Relaxed structures from a DFT study of CCHC adsorbed on Rh(111) precovered with 4.0 CH3C per nm²

They can include metastable forms and reference structures, such as a clean host or a free molecule. Learned potentials proposed many of the starting structures, and made any amorphous part.

A slab (C11H13Rh64), relaxed in rev-vdW-DF2 with the first 32 atoms held:
88
Lattice="10.7803 0 0 -5.3901 9.336 0 0 0 22.5" pbc="T T F"
Rh 0 1.556 6
Rh 2.695 1.556 6
Rh 5.39 1.556 6
Rh 8.085 1.556 6
Rh -1.347 3.89 6
Rh 1.347 3.89 6
Rh 4.043 3.89 6
Rh 6.738 3.89 6
Rh -2.695 6.224 6
Rh 0 6.224 6
Rh 2.695 6.224 6
Rh 5.39 6.224 6
Rh -4.043 8.558 6
Rh -1.348 8.558 6
Rh 1.348 8.558 6
Rh 4.043 8.558 6
Rh 1.347 0.778 8.2
Rh 4.043 0.778 8.2
Rh 6.738 0.778 8.2
Rh 9.433 0.778 8.2
Rh 0 3.112 8.2
Rh 2.695 3.112 8.2
Rh 5.39 3.112 8.2
Rh 8.085 3.112 8.2
Rh -1.347 5.446 8.2
Rh 1.347 5.446 8.2
Rh 4.043 5.446 8.2
Rh 6.738 5.446 8.2
Rh -2.695 7.78 8.2
Rh 0 7.78 8.2
Rh 2.695 7.78 8.2
Rh 5.39 7.78 8.2
Rh 10.767 0.014 10.338
Rh 6.732 2.322 10.35
Rh 9.422 2.338 10.347
Rh 5.377 4.667 10.348
Rh 6.734 6.997 10.347
Rh 2.705 0.005 10.353
Rh 1.363 2.319 10.402
Rh 4.053 2.335 10.361
Rh -2.678 4.657 10.372
Rh 0 4.681 10.362
Rh 2.692 4.666 10.352
Rh -1.345 7.014 10.364
Rh 1.347 7.012 10.379
Rh 4.042 7.013 10.412
Rh -0.008 9.327 10.4
Rh 2.681 9.329 10.395
Rh -1.308 3.871 12.535
Rh 5.452 6.156 12.532
Rh -4.079 8.471 12.51
Rh 5.379 1.55 12.613
Rh -0.025 1.606 12.606
Rh 2.701 1.584 12.606
Rh 8.072 1.594 12.617
Rh 1.318 3.913 12.625
Rh 4.021 3.908 12.611
Rh 6.714 3.914 12.622
Rh -2.718 6.173 12.623
Rh -0.04 6.227 12.615
Rh 2.695 6.24 12.731
Rh 1.382 8.534 12.659
Rh -1.368 8.562 12.831
Rh 4.046 8.562 12.806
C 6.721 2.349 13.834
C 0.125 0.141 13.882
C 2.522 0.133 13.878
C 2.679 4.593 13.889
C -1.366 6.846 13.91
C 2.648 7.795 13.995
C -4.068 9.065 14.585
C 6.691 2.362 15.326
C 2.683 4.418 15.369
C -1.369 6.671 15.391
H -4.08 8.353 15.418
C 2.583 7.857 15.479
H 2.704 3.345 15.622
H -1.197 5.613 15.65
H 6.52 1.344 15.717
H 7.646 2.74 15.729
H 5.875 3.01 15.688
H 1.78 4.863 15.82
H 3.57 4.9 15.816
H -2.334 6.977 15.829
H 2.579 8.906 15.82
H -0.578 7.284 15.856
H 1.675 7.36 15.86
H 3.459 7.357 15.926

A slab (C11H13Rh64), relaxed in rev-vdW-DF2 with the first 32 atoms held:
88
Lattice="10.7803 0 0 -5.3901 9.336 0 0 0 22.5" pbc="T T F"
Rh 0 1.556 6
Rh 2.695 1.556 6
Rh 5.39 1.556 6
Rh 8.085 1.556 6
Rh -1.347 3.89 6
Rh 1.347 3.89 6
Rh 4.043 3.89 6
Rh 6.738 3.89 6
Rh -2.695 6.224 6
Rh 0 6.224 6
Rh 2.695 6.224 6
Rh 5.39 6.224 6
Rh -4.043 8.558 6
Rh -1.348 8.558 6
Rh 1.348 8.558 6
Rh 4.043 8.558 6
Rh 1.347 0.778 8.2
Rh 4.043 0.778 8.2
Rh 6.738 0.778 8.2
Rh 9.433 0.778 8.2
Rh 0 3.112 8.2
Rh 2.695 3.112 8.2
Rh 5.39 3.112 8.2
Rh 8.085 3.112 8.2
Rh -1.347 5.446 8.2
Rh 1.347 5.446 8.2
Rh 4.043 5.446 8.2
Rh 6.738 5.446 8.2
Rh -2.695 7.78 8.2
Rh 0 7.78 8.2
Rh 2.695 7.78 8.2
Rh 5.39 7.78 8.2
Rh 10.769 0.007 10.346
Rh 6.74 2.323 10.347
Rh 9.428 2.33 10.34
Rh 5.377 4.669 10.347
Rh 2.703 0.011 10.356
Rh 5.379 0.003 10.37
Rh 1.338 2.322 10.389
Rh 4.059 2.323 10.367
Rh -2.694 4.688 10.362
Rh 0.003 4.679 10.358
Rh 2.694 4.678 10.358
Rh -1.346 7.022 10.397
Rh 1.351 6.997 10.382
Rh 4.031 7.01 10.398
Rh 6.746 6.984 10.36
Rh 2.689 9.332 10.402
Rh 8.077 1.633 12.528
Rh -2.695 6.211 12.513
Rh -4.071 8.451 12.52
Rh 5.418 1.54 12.599
Rh -0.023 1.575 12.599
Rh 2.668 1.619 12.613
Rh 6.75 3.849 12.618
Rh -1.377 3.865 12.626
Rh 1.365 3.901 12.612
Rh 4.003 3.873 12.622
Rh -0.033 6.215 12.636
Rh 5.406 6.162 12.621
Rh 2.693 6.265 12.642
Rh 1.353 8.545 12.744
Rh -1.368 8.57 12.835
Rh 4.035 8.563 12.81
C -0.019 4.646 13.836
C 5.39 4.608 13.842
C 0.116 0.124 13.887
C 2.495 0.134 13.864
C 5.445 0.103 13.955
C 2.694 7.705 13.993
C -4.077 9.059 14.594
C -0.032 4.601 15.328
C 5.414 4.574 15.334
C 5.42 0.318 15.429
H -4.067 8.353 15.433
C 2.72 7.598 15.477
H 4.557 0.949 15.7
H 5.561 3.542 15.694
H -0.133 3.56 15.678
H 4.463 4.949 15.747
H 0.908 5.01 15.736
H -0.877 5.189 15.726
H 6.24 5.196 15.722
H 6.344 0.821 15.764
H 3.602 7.022 15.801
H 1.815 7.094 15.856
H 2.78 8.598 15.938
H -0.062 8.695 15.967

A slab (C11H13Rh64), relaxed in rev-vdW-DF2 with the first 32 atoms held:
88
Lattice="10.7803 0 0 -5.3901 9.336 0 0 0 22.5" pbc="T T F"
Rh 0 1.556 6
Rh 2.695 1.556 6
Rh 5.39 1.556 6
Rh 8.085 1.556 6
Rh -1.347 3.89 6
Rh 1.347 3.89 6
Rh 4.043 3.89 6
Rh 6.738 3.89 6
Rh -2.695 6.224 6
Rh 0 6.224 6
Rh 2.695 6.224 6
Rh 5.39 6.224 6
Rh -4.043 8.558 6
Rh -1.348 8.558 6
Rh 1.348 8.558 6
Rh 4.043 8.558 6
Rh 1.347 0.778 8.2
Rh 4.043 0.778 8.2
Rh 6.738 0.778 8.2
Rh 9.433 0.778 8.2
Rh 0 3.112 8.2
Rh 2.695 3.112 8.2
Rh 5.39 3.112 8.2
Rh 8.085 3.112 8.2
Rh -1.347 5.446 8.2
Rh 1.347 5.446 8.2
Rh 4.043 5.446 8.2
Rh 6.738 5.446 8.2
Rh -2.695 7.78 8.2
Rh 0 7.78 8.2
Rh 2.695 7.78 8.2
Rh 5.39 7.78 8.2
Rh 6.734 2.335 10.342
Rh 5.399 4.652 10.342
Rh -4.033 7.012 10.345
Rh 4.022 7.002 10.339
Rh 0 9.324 10.349
Rh 8.071 0.008 10.37
Rh -1.342 2.336 10.376
Rh 1.354 2.341 10.366
Rh 4.028 2.33 10.366
Rh -2.694 4.693 10.389
Rh -0.01 4.673 10.354
Rh 2.69 4.685 10.409
Rh -1.346 6.995 10.394
Rh 1.351 6.991 10.38
Rh -2.675 9.332 10.352
Rh 5.389 9.328 10.388
Rh 6.722 3.818 12.531
Rh 5.381 6.118 12.493
Rh -0.038 1.541 12.643
Rh 2.629 1.585 12.637
Rh 5.407 1.563 12.621
Rh 4.026 3.836 12.635
Rh -1.386 3.925 12.64
Rh 0.002 6.222 12.618
Rh 1.307 8.538 12.618
Rh -4.033 8.613 12.626
Rh -1.379 8.566 12.61
Rh 8.088 1.589 12.654
Rh 1.339 3.899 12.716
Rh -2.736 6.249 12.706
Rh 2.727 6.295 12.72
Rh 4.03 8.617 12.677
C 5.363 0 13.83
C 6.605 7.091 13.849
C 9.412 0.86 13.927
C 2.715 3.095 13.928
C -0.074 4.716 13.889
C 4.194 7.072 13.882
C 5.411 6.663 14.57
C -0.045 9.295 15.322
C 9.416 0.871 15.415
C 2.823 3.067 15.412
C -0.178 4.825 15.371
H 5.434 5.914 15.37
H 4.371 0.307 15.707
H 6.137 0.605 15.737
H 3.765 2.585 15.722
H -1.114 5.337 15.65
H 0.117 8.264 15.68
H 8.569 0.282 15.807
H 10.35 0.426 15.8
H 9.328 1.901 15.799
H -0.171 3.827 15.843
H 2.814 4.093 15.819
H 0.672 5.402 15.776
H 1.982 2.508 15.858

A slab (C8H12Rh64), relaxed in rev-vdW-DF2 with the first 32 atoms held:
84
Lattice="10.7803 0 0 -5.3901 9.336 0 0 0 22.5" pbc="T T F"
Rh 0 1.556 6
Rh 2.695 1.556 6
Rh 5.39 1.556 6
Rh 8.085 1.556 6
Rh -1.347 3.89 6
Rh 1.347 3.89 6
Rh 4.043 3.89 6
Rh 6.738 3.89 6
Rh -2.695 6.224 6
Rh 0 6.224 6
Rh 2.695 6.224 6
Rh 5.39 6.224 6
Rh -4.043 8.558 6
Rh -1.348 8.558 6
Rh 1.348 8.558 6
Rh 4.043 8.558 6
Rh 1.347 0.778 8.2
Rh 4.043 0.778 8.2
Rh 6.738 0.778 8.2
Rh 9.433 0.778 8.2
Rh 0 3.112 8.2
Rh 2.695 3.112 8.2
Rh 5.39 3.112 8.2
Rh 8.085 3.112 8.2
Rh -1.347 5.446 8.2
Rh 1.347 5.446 8.2
Rh 4.043 5.446 8.2
Rh 6.738 5.446 8.2
Rh -2.695 7.78 8.2
Rh 0 7.78 8.2
Rh 2.695 7.78 8.2
Rh 5.39 7.78 8.2
Rh 0.001 0.007 10.346
Rh 2.695 -0.001 10.364
Rh 1.354 2.338 10.378
Rh 4.039 2.341 10.369
Rh 6.73 2.334 10.352
Rh 9.425 2.341 10.361
Rh -2.684 4.661 10.381
Rh -0.002 4.676 10.357
Rh 2.693 4.666 10.352
Rh 5.377 4.668 10.357
Rh -4.045 7.005 10.358
Rh -1.345 7.003 10.353
Rh 1.343 7.006 10.383
Rh 4.035 7 10.381
Rh 0.007 9.334 10.368
Rh 2.679 9.334 10.371
Rh -0.03 1.544 12.536
Rh 2.687 1.516 12.544
Rh -1.317 3.864 12.525
Rh 5.449 6.215 12.541
Rh -4.107 8.578 12.525
Rh 5.344 1.545 12.62
Rh 8.098 1.571 12.62
Rh 1.309 3.89 12.628
Rh 4.019 3.904 12.609
Rh 6.709 3.922 12.618
Rh -2.743 6.222 12.623
Rh -0.05 6.213 12.614
Rh 1.364 8.533 12.646
Rh 4.045 8.546 12.64
Rh -1.363 8.595 12.62
Rh 2.683 6.233 12.711
C 6.726 2.338 13.814
C -1.382 7.013 13.826
C 2.674 4.596 13.877
C 2.708 7.841 13.921
C 6.701 2.363 15.307
C -1.392 7.018 15.319
C 2.67 4.458 15.361
C 2.747 7.948 15.405
H 2.661 3.393 15.647
H 6.547 1.347 15.709
H 7.65 2.759 15.704
H 5.877 3.002 15.668
H -1.323 5.987 15.708
H -2.321 7.473 15.699
H -0.539 7.6 15.707
H 2.798 9.005 15.715
H 1.777 4.94 15.797
H 3.567 4.928 15.798
H 3.637 7.434 15.808
H 1.851 7.491 15.86
